Relaxed surfaces of Gd2Cu2As3O (P21/m)

Miller indices refer to the conventional cell with roughly a = 3.9 Å, b = 3.9 Å, c = 18.8 Å, beta = 90.3°. A slab's termination, or an adsorbate's site, needn't be the most stable one. Unless it was free, the lattice is the bulk crystal's, which may come from another functional.

A (001) slab (6 As, 4 Cu, 4 Gd and 2 O atoms, net moment 0.1 μB), relaxed in r2SCAN with the first 7 atoms held:
16
Lattice="3.898 0 0 0 3.9043 0 0 0 31.7605" pbc="T T F"
Cu 2.923 1.048 12.766
Cu 0.974 3.002 12.767
As 0.974 1.049 14.202
Gd 2.923 2.999 15.944
O 2.923 1.047 17.098
O 0.974 2.999 17.1
Gd 0.974 1.047 18.254
As 2.923 0.676 7.506
As 0.974 3.088 7.839
Gd 0.974 1.069 10.16
As 2.923 3.008 11.197
As 2.923 3 19.955
Cu 2.923 1.048 21.289
Cu 0.974 2.999 21.29
As 0.974 1.047 23.09
Gd 2.923 2.999 23.549
